Relaxed structures from a DFT study of the reaction AsH3(g) → AsH2* + H* (dissociative adsorption) at two bonded surface atoms (bare Ge and bare Ge) on otherwise H-covered Si(110)

They can include metastable forms and reference structures, such as a clean host or a free molecule. Learned potentials proposed many of the starting structures, and made any amorphous part.

A slab (AsGe2H25Si58), relaxed in r2SCAN+rVV10 with the first 24 atoms held:
86
Lattice="11.5311 0 0 0 10.8716 0 0 0 25" pbc="T T F"
H 0 0.499 6
H 3.844 0.499 6
H 7.687 0.499 6
H 1.922 3.578 6
H 5.766 3.578 6
H 9.609 3.578 6
H 0 5.934 6
H 3.844 5.934 6
H 7.687 5.934 6
H 1.922 9.014 6
H 5.766 9.014 6
H 9.609 9.014 6
Si 0 1.359 7.217
Si 3.844 1.359 7.217
Si 7.687 1.359 7.217
Si 1.922 2.718 7.217
Si 5.766 2.718 7.217
Si 9.609 2.718 7.217
Si 0 6.795 7.217
Si 3.844 6.795 7.217
Si 7.687 6.795 7.217
Si 1.922 8.154 7.217
Si 5.766 8.154 7.217
Si 9.609 8.154 7.217
Si -0.001 0 9.129
Si 7.685 0.003 9.13
Si 1.924 4.078 9.13
Si 5.765 4.07 9.141
Si 9.608 4.076 9.129
Si -0.001 5.433 9.127
Si 3.847 5.434 9.13
Si 7.686 5.431 9.128
Si 1.921 9.515 9.129
Si 5.767 9.513 9.128
Si 9.606 9.517 9.128
Si 3.845 10.869 9.129
Si 3.853 1.363 11.046
Si 7.679 1.359 11.049
Si 11.527 1.364 11.045
Si 1.923 2.715 11.048
Si 9.602 2.717 11.047
Si 7.693 6.788 11.046
Si 11.524 6.802 11.038
Si 1.924 8.148 11.042
Si 5.772 8.144 11.038
Si 9.604 8.161 11.046
Si 5.769 2.734 11.083
Si 3.847 6.791 11.051
Si 1.917 4.106 12.946
Si 11.511 5.436 12.948
Si 3.856 10.822 12.942
Si 7.686 0.029 12.986
Si 11.526 0.001 12.96
Si 5.77 4.04 13.047
Si 9.6 4.069 12.97
Si 3.867 5.427 12.966
Si 7.673 5.426 12.963
Si 1.909 9.508 12.962
Si 5.793 9.502 12.955
Si 9.597 9.523 12.966
Ge 3.983 1.604 14.669
Si 7.623 1.423 14.877
Si 11.525 1.366 14.869
Si 1.886 2.737 14.853
Si 9.594 2.693 14.877
Si 3.836 6.797 14.876
Si 7.694 6.793 14.876
Si 11.51 6.789 14.861
Si 1.902 8.122 14.855
Si 5.767 8.128 14.861
Si 9.603 8.151 14.871
Ge 5.87 3.06 15.288
H 0.035 0.499 16.09
H 7.711 0.501 16.061
H 1.942 3.583 16.086
H 9.625 3.578 16.084
H 3.829 5.946 16.105
H 7.701 5.937 16.101
H 11.519 5.918 16.077
H 1.861 8.99 16.075
H 5.771 9.014 16.073
H 9.616 9.014 16.093
As 3.999 0.422 16.94
H 3.417 9.991 17.421
H 5.39 0.305 17.487
H 3.418 1.348 17.971

A slab (AsGe2H25Si58), relaxed in r2SCAN+rVV10 with the first 24 atoms held:
86
Lattice="11.5311 0 0 0 10.8716 0 0 0 25" pbc="T T F"
H 0 0.499 6
H 3.844 0.499 6
H 7.687 0.499 6
H 1.922 3.578 6
H 5.766 3.578 6
H 9.609 3.578 6
H 0 5.934 6
H 3.844 5.934 6
H 7.687 5.934 6
H 1.922 9.014 6
H 5.766 9.014 6
H 9.609 9.014 6
Si 0 1.359 7.217
Si 3.844 1.359 7.217
Si 7.687 1.359 7.217
Si 1.922 2.718 7.217
Si 5.766 2.718 7.217
Si 9.609 2.718 7.217
Si 0 6.795 7.217
Si 3.844 6.795 7.217
Si 7.687 6.795 7.217
Si 1.922 8.154 7.217
Si 5.766 8.154 7.217
Si 9.609 8.154 7.217
Si -0.001 -0.001 9.129
Si 7.684 0.004 9.131
Si 1.924 4.078 9.129
Si 5.765 4.07 9.141
Si 9.608 4.077 9.128
Si -0.001 5.433 9.127
Si 3.847 5.434 9.131
Si 7.685 5.431 9.127
Si 1.922 9.514 9.128
Si 5.767 9.514 9.128
Si 9.605 9.518 9.128
Si 3.845 10.869 9.129
Si 3.853 1.364 11.046
Si 11.529 1.364 11.043
Si 1.924 2.717 11.049
Si 9.603 2.716 11.045
Si 7.691 6.785 11.047
Si 11.523 6.802 11.037
Si 1.924 8.147 11.04
Si 5.772 8.144 11.038
Si 9.602 8.16 11.047
Si 7.679 1.361 11.051
Si 5.768 2.735 11.084
Si 3.848 6.791 11.052
Si 1.919 4.112 12.945
Si 11.511 5.437 12.947
Si 3.853 10.825 12.942
Si 7.686 0.031 12.988
Si 11.525 0 12.957
Si 9.602 4.065 12.969
Si 3.871 5.433 12.973
Si 7.673 5.416 12.96
Si 1.908 9.509 12.957
Si 5.793 9.504 12.954
Si 9.596 9.524 12.965
Si 5.767 4.034 13.054
Ge 3.977 1.594 14.683
Si 1.883 2.74 14.847
Si 7.621 1.42 14.884
Si 11.524 1.366 14.864
Si 9.592 2.69 14.877
Si 3.843 6.81 14.885
Si 7.701 6.783 14.868
Si 11.514 6.792 14.86
Si 1.902 8.129 14.854
Si 5.786 8.13 14.859
Si 9.605 8.149 14.869
Ge 5.862 3.049 15.299
H 0.038 0.499 16.085
H 7.709 0.498 16.067
H 1.933 3.583 16.083
H 9.628 3.577 16.083
H 7.704 5.933 16.096
H 11.525 5.923 16.078
H 3.832 5.957 16.112
H 1.844 9.008 16.067
H 5.832 9.016 16.067
H 9.611 9.009 16.093
As 3.809 0.329 16.927
H 3.82 9.725 17.198
H 2.641 0.723 17.788
H 4.925 0.76 17.835

A slab (AsGe2H25Si58), relaxed in r2SCAN+rVV10 with the first 24 atoms held:
86
Lattice="11.5311 0 0 0 10.8716 0 0 0 25" pbc="T T F"
H 0 0.499 6
H 3.844 0.499 6
H 7.687 0.499 6
H 1.922 3.578 6
H 5.766 3.578 6
H 9.609 3.578 6
H 0 5.934 6
H 3.844 5.934 6
H 7.687 5.934 6
H 1.922 9.014 6
H 5.766 9.014 6
H 9.609 9.014 6
Si 0 1.359 7.217
Si 3.844 1.359 7.217
Si 7.687 1.359 7.217
Si 1.922 2.718 7.217
Si 5.766 2.718 7.217
Si 9.609 2.718 7.217
Si 0 6.795 7.217
Si 3.844 6.795 7.217
Si 7.687 6.795 7.217
Si 1.922 8.154 7.217
Si 5.766 8.154 7.217
Si 9.609 8.154 7.217
Si 3.842 0.004 9.139
Si 11.53 -0.001 9.129
Si 1.925 4.072 9.131
Si 5.766 4.085 9.123
Si 9.613 4.079 9.13
Si 0.008 5.435 9.131
Si 3.839 5.436 9.129
Si 7.69 5.435 9.13
Si 1.921 9.516 9.13
Si 5.761 9.513 9.131
Si 9.609 9.512 9.129
Si 7.685 10.868 9.125
Si 0.004 1.357 11.047
Si 7.687 1.357 11.042
Si 5.758 2.709 11.033
Si 9.611 2.713 11.043
Si 3.832 6.802 11.042
Si 7.68 6.793 11.049
Si 9.614 8.138 11.037
Si 5.757 8.152 11.05
Si 3.842 1.348 11.077
Si 1.925 2.716 11.052
Si 0.01 6.792 11.054
Si 1.924 8.176 11.06
Si 5.738 4.113 12.944
Si 9.639 9.495 12.949
Si 7.703 10.822 12.926
Si 0.006 0.011 12.974
Si 1.912 4.049 12.987
Si 9.604 4.071 12.96
Si 0.003 5.425 12.97
Si 3.807 5.445 12.959
Si 7.69 5.43 12.97
Si 1.948 9.548 12.986
Si 5.755 9.506 12.972
Si 3.881 0.058 13.052
Ge 5.567 2.373 14.57
Si 7.688 1.317 14.832
Si 11.51 1.387 14.88
Si 1.941 2.669 14.886
Si 9.574 2.705 14.866
Si 0.006 6.801 14.873
Si 3.833 6.809 14.872
Si 7.696 6.808 14.871
Si 5.766 8.137 14.885
Si 9.619 8.146 14.867
Si 1.918 8.159 14.881
Ge 3.702 1.045 15.34
H 7.636 0.456 16.052
H 11.492 0.499 16.084
H 1.856 3.582 16.072
H 9.529 3.569 16.086
H 0.008 5.938 16.094
H 3.814 5.917 16.073
H 7.731 5.938 16.088
H 1.906 9.004 16.113
H 5.775 9.001 16.104
H 9.61 9.025 16.076
H 6.079 3.801 16.214
As 6.24 3.909 17.745
H 5.53 5.251 17.748
H 4.932 3.168 17.963
